Relaxed surfaces of CaSn5 (P-3m1)

Miller indices refer to the conventional cell with roughly a = 6.7 Å, c = 8.2 Å. A slab's termination, or an adsorbate's site, needn't be the most stable one. Unless it was free, the lattice is the bulk crystal's, which may come from another functional.

A (0001) slab (4 Ca and 20 Sn atoms), relaxed in r2SCAN with the first 8 atoms held:
24
Lattice="6.7059 0 0 -3.3529 5.8075 0 0 0 28.9009" pbc="T T F"
Ca 3.353 1.936 13.029
Sn 0 1.872 13.078
Sn -1.732 4.871 13.078
Sn 1.732 4.871 13.078
Sn 0 0 15.823
Sn 3.353 0 15.823
Sn -1.676 2.904 15.823
Sn 1.676 2.904 15.823
Sn 0 0 7.328
Sn 3.353 0.062 7.566
Sn 1.731 2.873 7.566
Sn 4.975 2.873 7.566
Sn 1.596 0.921 10.097
Sn 5.11 0.921 10.097
Sn 3.353 3.964 10.097
Ca 0 3.872 10.43
Sn 1.629 0.941 18.586
Sn 5.077 0.941 18.586
Ca 0 3.872 18.59
Sn 3.353 3.926 18.586
Sn 0 1.781 21.332
Ca 3.353 1.936 21.279
Sn -1.811 4.917 21.332
Sn 1.811 4.917 21.332

A (0001) slab (4 Ca and 20 Sn atoms), relaxed in r2SCAN with the first 8 atoms held:
24
Lattice="6.7059 0 0 -3.3529 5.8075 0 0 0 28.9218" pbc="T T F"
Sn 1.621 0.936 13.05
Sn 5.085 0.936 13.05
Sn 3.353 3.935 13.05
Ca 0 3.872 13.099
Ca 3.353 1.936 15.823
Sn 0 1.872 15.872
Sn -1.732 4.871 15.872
Sn 1.732 4.871 15.872
Sn 0 2.083 7.635
Sn -1.549 4.766 7.635
Sn 1.549 4.766 7.635
Ca 3.353 1.936 7.724
Sn 0 0 10.021
Sn 3.353 0.019 10.431
Sn 1.693 2.894 10.431
Sn 5.013 2.894 10.431
Sn -1.66 2.913 18.49
Sn 1.66 2.913 18.49
Sn 0 5.788 18.49
Sn 0 0 18.901
Ca 0 3.872 21.198
Sn 1.804 1.042 21.287
Sn 4.902 1.042 21.287
Sn 3.353 3.724 21.287

A (10-11) slab (6 Ca and 30 Sn atoms), relaxed in r2SCAN with the first 12 atoms held:
36
Lattice="6.7059 0 0 3.3529 10.1409 0 0 0 28.4974" pbc="T T F"
Sn 3.353 6.815 12.271
Sn 6.706 6.815 12.271
Sn 5.085 9.602 13.076
Sn 8.327 9.602 13.076
Ca 6.706 2.307 13.845
Sn 3.353 2.31 13.925
Sn 5.029 5.152 14.651
Sn 8.382 5.152 14.651
Sn 6.706 7.994 15.378
Ca 3.353 7.997 15.458
Sn 1.732 0.702 16.227
Sn 4.974 0.702 16.227
Sn 3.353 0.179 7.657
Sn 6.706 0.332 7.922
Sn 1.823 2.86 8.313
Sn 4.883 2.86 8.313
Ca 3.353 5.74 9.125
Sn 6.706 5.772 9.192
Sn 5.122 8.498 9.836
Sn 8.29 8.498 9.836
Sn 6.706 1.214 10.765
Ca 3.353 1.184 10.866
Sn 1.582 4.002 11.35
Sn 5.123 4.002 11.35
Sn 6.706 3.312 17.013
Sn 3.353 3.948 17.376
Sn 5.133 6.417 17.787
Sn 8.279 6.417 17.787
Sn 3.353 9.103 18.737
Ca 6.706 9.202 18.702
Sn 1.599 1.788 19.229
Sn 5.107 1.788 19.229
Ca 6.706 4.577 20.102
Sn 3.353 4.631 20.387
Sn 4.817 7.302 20.798
Sn 8.595 7.302 20.798

A (10-10) slab (8 Ca and 40 Sn atoms), relaxed in r2SCAN with the first 20 atoms held:
48
Lattice="6.7059 0 0 0 16.6266 0 0 0 26.6349" pbc="T T F"
Ca 0 5.519 11.382
Sn 3.353 5.568 11.445
Ca 0 13.832 11.382
Sn 3.353 13.881 11.445
Sn 1.732 2.746 12.381
Sn 4.974 2.746 12.381
Sn 1.732 11.059 12.381
Sn 4.974 11.059 12.381
Sn 0 0 13.317
Sn 3.353 0 13.317
Sn 0 8.313 13.317
Sn 3.353 8.313 13.317
Sn 1.732 5.568 14.253
Sn 4.974 5.568 14.253
Sn 1.732 13.881 14.253
Sn 4.974 13.881 14.253
Sn 3.353 2.746 15.189
Sn 3.353 11.059 15.189
Ca 0 2.794 15.253
Ca 0 11.108 15.253
Sn 3.353 16.431 7.713
Sn 0 0.926 7.809
Sn 1.858 5.792 8.388
Sn 4.848 5.792 8.388
Sn 1.804 13.977 8.642
Sn 4.901 13.977 8.642
Sn 0 3.506 9.074
Ca 3.353 2.806 9.429
Ca 3.353 11.119 9.53
Sn 0 10.759 9.736
Sn 1.568 0.043 10.304
Sn 5.138 0.043 10.304
Sn 1.787 8.191 10.256
Sn 4.919 8.191 10.256
Sn 1.568 8.27 16.331
Sn 5.138 8.27 16.331
Sn 1.787 0.122 16.379
Sn 4.919 0.122 16.379
Sn 0 14.18 16.899
Ca 3.353 13.82 17.105
Ca 3.353 5.507 17.206
Sn 0 4.807 17.561
Sn 1.804 10.963 17.993
Sn 4.901 10.963 17.993
Sn 1.858 2.521 18.247
Sn 4.848 2.521 18.247
Sn 0 7.388 18.826
Sn 3.353 8.509 18.922
